Relaxed structures from a DFT study of these cases:
- (cyclopentadienyl)tris(dimethylamido)hafnium adsorbed on a full inhibitor layer of benzaldehyde (bound by benzaldehyde → C7H5O* + ½ H2; 2.5 per nm²) on bare Ru(0001)
- the reaction HfCp(NMe2)3 → C11H22HfN3* + H* (by C-H scission; HfCp(NMe2)3 = (cyclopentadienyl)tris(dimethylamido)hafnium) at a full inhibitor layer of benzaldehyde (bound by benzaldehyde → C7H5O* + ½ H2; 2.5 per nm²) on bare Ru(0001)
- the reaction [C7H5O]* + HfCp(NMe2)3 → NMe2* + [C7H5O]Hf(C5H5)(NMe2)2* (HfCp(NMe2)3 = (cyclopentadienyl)tris(dimethylamido)hafnium) at a full inhibitor layer of benzaldehyde (bound by benzaldehyde → C7H5O* + ½ H2; 2.5 per nm²) on bare Ru(0001)
- the reaction HfCp(NMe2)3 → Hf(C5H5)(NMe2)2* + NMe2* (HfCp(NMe2)3 = (cyclopentadienyl)tris(dimethylamido)hafnium) at a full inhibitor layer of benzaldehyde (bound by benzaldehyde → C7H5O* + ½ H2; 2.5 per nm²) on bare Ru(0001)
- (cyclopentadienyl)tris(dimethylamido)hafnium adsorbed on a full inhibitor layer of benzaldehyde (bound by benzaldehyde → C7H5O* + ½ H2; 2.5 per nm²), less one molecule per cell, on bare Ru(0001)
- the reaction HfCp(NMe2)3 → C11H22HfN3* + H* (by C-H scission; HfCp(NMe2)3 = (cyclopentadienyl)tris(dimethylamido)hafnium) at a full inhibitor layer of benzaldehyde (bound by benzaldehyde → C7H5O* + ½ H2; 2.5 per nm²), less one molecule per cell, on bare Ru(0001)
- the reaction [C7H5O]* + HfCp(NMe2)3 → NMe2* + [C7H5O]Hf(C5H5)(NMe2)2* (HfCp(NMe2)3 = (cyclopentadienyl)tris(dimethylamido)hafnium) at a full inhibitor layer of benzaldehyde (bound by benzaldehyde → C7H5O* + ½ H2; 2.5 per nm²), less one molecule per cell, on bare Ru(0001)
- the reaction HfCp(NMe2)3 → Hf(C5H5)(NMe2)2* + NMe2* (HfCp(NMe2)3 = (cyclopentadienyl)tris(dimethylamido)hafnium) at a full inhibitor layer of benzaldehyde (bound by benzaldehyde → C7H5O* + ½ H2; 2.5 per nm²), less one molecule per cell, on bare Ru(0001)

They can include metastable forms and reference structures, such as a clean host or a free molecule. Learned potentials proposed many of the starting structures, and made any amorphous part.

A slab (C32H38HfN3O3Ru100), relaxed in r2SCAN+rVV10 with the first 50 atoms held:
177
Lattice="13.485 0 0 -6.7425 11.6784 0 0 0 27.5" pbc="T T F"
Ru 0 1.557 6
Ru 2.697 1.557 6
Ru 5.394 1.557 6
Ru 8.091 1.557 6
Ru 10.788 1.557 6
Ru -1.349 3.893 6
Ru 1.348 3.893 6
Ru 4.045 3.893 6
Ru 6.742 3.893 6
Ru 9.439 3.893 6
Ru -2.697 6.229 6
Ru 0 6.229 6
Ru 2.697 6.229 6
Ru 5.394 6.229 6
Ru 8.091 6.229 6
Ru -4.046 8.564 6
Ru -1.349 8.564 6
Ru 1.348 8.564 6
Ru 4.045 8.564 6
Ru 6.742 8.564 6
Ru -5.394 10.9 6
Ru -2.697 10.9 6
Ru 0 10.9 6
Ru 2.697 10.9 6
Ru 5.394 10.9 6
Ru 1.348 0.779 8.126
Ru 4.045 0.779 8.126
Ru 6.742 0.779 8.126
Ru 9.439 0.779 8.126
Ru 12.136 0.779 8.126
Ru 0 3.114 8.126
Ru 2.697 3.114 8.126
Ru 5.394 3.114 8.126
Ru 8.091 3.114 8.126
Ru 10.788 3.114 8.126
Ru -1.349 5.45 8.126
Ru 1.348 5.45 8.126
Ru 4.045 5.45 8.126
Ru 6.742 5.45 8.126
Ru 9.439 5.45 8.126
Ru -2.697 7.786 8.126
Ru 0 7.786 8.126
Ru 2.697 7.786 8.126
Ru 5.394 7.786 8.126
Ru 8.091 7.786 8.126
Ru -4.046 10.121 8.126
Ru -1.349 10.121 8.126
Ru 1.348 10.121 8.126
Ru 4.045 10.121 8.126
Ru 6.742 10.121 8.126
Ru 8.086 1.548 10.228
Ru -1.344 3.887 10.233
Ru 4.066 3.889 10.244
Ru 6.755 3.888 10.243
Ru 9.449 3.894 10.248
Ru -2.696 6.24 10.225
Ru 0.002 6.222 10.237
Ru 2.717 6.228 10.241
Ru 5.398 6.226 10.243
Ru 8.084 6.233 10.249
Ru -4.053 8.558 10.242
Ru 1.351 8.555 10.233
Ru 4.047 8.564 10.249
Ru 6.743 8.568 10.238
Ru -5.397 10.882 10.243
Ru -2.703 10.903 10.247
Ru 2.696 10.9 10.223
Ru 5.399 10.91 10.235
Ru -0.009 1.571 10.261
Ru 2.711 1.565 10.252
Ru 5.378 1.553 10.265
Ru 10.792 1.551 10.257
Ru 1.35 3.891 10.263
Ru -1.347 8.557 10.25
Ru 0.004 10.895 10.252
Ru 1.336 0.758 12.25
Ru 6.736 0.759 12.287
Ru 9.404 0.808 12.316
Ru 5.416 3.063 12.324
Ru 8.103 3.084 12.313
Ru 10.789 3.108 12.337
Ru -1.37 5.481 12.328
Ru 1.376 5.509 12.347
Ru 4.032 5.479 12.274
Ru 9.443 5.477 12.332
Ru -2.649 7.768 12.285
Ru -0.056 7.773 12.277
Ru 2.72 7.792 12.269
Ru 5.391 7.778 12.273
Ru -1.339 10.08 12.262
Ru 4.066 10.093 12.29
Ru 6.755 10.13 12.278
Ru -4.003 10.151 12.325
Ru 4.018 0.699 12.369
Ru 0.069 3.126 12.415
Ru 2.743 3.122 12.373
Ru 6.744 5.465 12.381
Ru 8.062 7.834 12.392
Ru 1.332 10.065 12.387
Ru 12.204 0.772 12.466
C 7.077 3.691 13.97
C -1.25 4.221 13.952
N -3.392 11.171 14.095
C 11.986 0.488 14.347
C 8.176 0.088 14.431
C 9.469 0.713 14.446
O 5.967 3.164 14.387
O 11.311 3.435 14.408
C 0.152 4.203 14.41
C 3.027 4.247 14.441
C 7.523 5.028 14.394
C 0.862 5.472 14.449
C 2.472 9.53 14.446
C 3.795 10.121 14.42
H -1.48 10.244 14.351
C 3.899 11.556 14.353
H 1.429 0.342 14.458
C 0.876 2.978 14.534
C 2.331 3.01 14.529
C 8.957 5.29 14.455
C 2.283 5.486 14.457
C 6.575 6.098 14.505
C 9.408 6.631 14.504
C 7.072 7.461 14.504
C 8.473 7.728 14.533
C 1.304 10.34 14.54
H 7.315 0.708 14.696
H 4.07 4.25 14.74
H 9.568 1.736 14.779
H 9.611 4.501 14.804
H 0.307 6.347 14.772
H 2.804 6.379 14.783
H -3.052 6.826 14.806
H 6.399 8.253 14.817
H 2.392 8.496 14.773
H 0.369 2.1 14.903
H 2.881 2.17 14.924
H 5.571 5.906 14.865
H -4.662 8.688 14.889
H 4.617 9.57 14.863
C -2.337 10.619 14.936
H 0.399 9.916 14.954
C -4.49 11.52 14.984
H -4.926 10.618 15.44
O 12.614 0.611 15.477
H -2.701 9.766 15.531
H -1.943 11.385 15.62
H 2.581 0.486 15.808
H 10.356 2.668 16.398
H 6.719 10.003 16.676
H 5.332 8.911 16.793
H -0.923 3.839 17.271
H 2.824 1.883 17.427
C 10.805 2.481 17.358
H 1.328 2.808 17.365
C 6 9.559 17.378
Hf 12.598 0.733 17.503
C -1.497 3.108 17.824
C 1.858 2.036 17.929
N 1.095 0.804 17.996
H 6.57 8.914 18.062
N 5.246 10.58 18.091
H -3.969 11.204 18.093
H 9.509 0.93 18.276
C 10.371 1.577 18.348
H 3.537 9.376 18.339
C -4.878 11.453 18.663
H -5.46 10.539 18.784
H 2.078 2.432 18.933
C 4.244 9.972 18.934
C -1.207 2.598 19.112
C 11.288 1.639 19.43
H 3.678 10.728 19.474
H 2.19 0.1 19.662
H -0.363 2.866 19.729
H 4.7 9.296 19.67
H 11.244 1.059 20.34
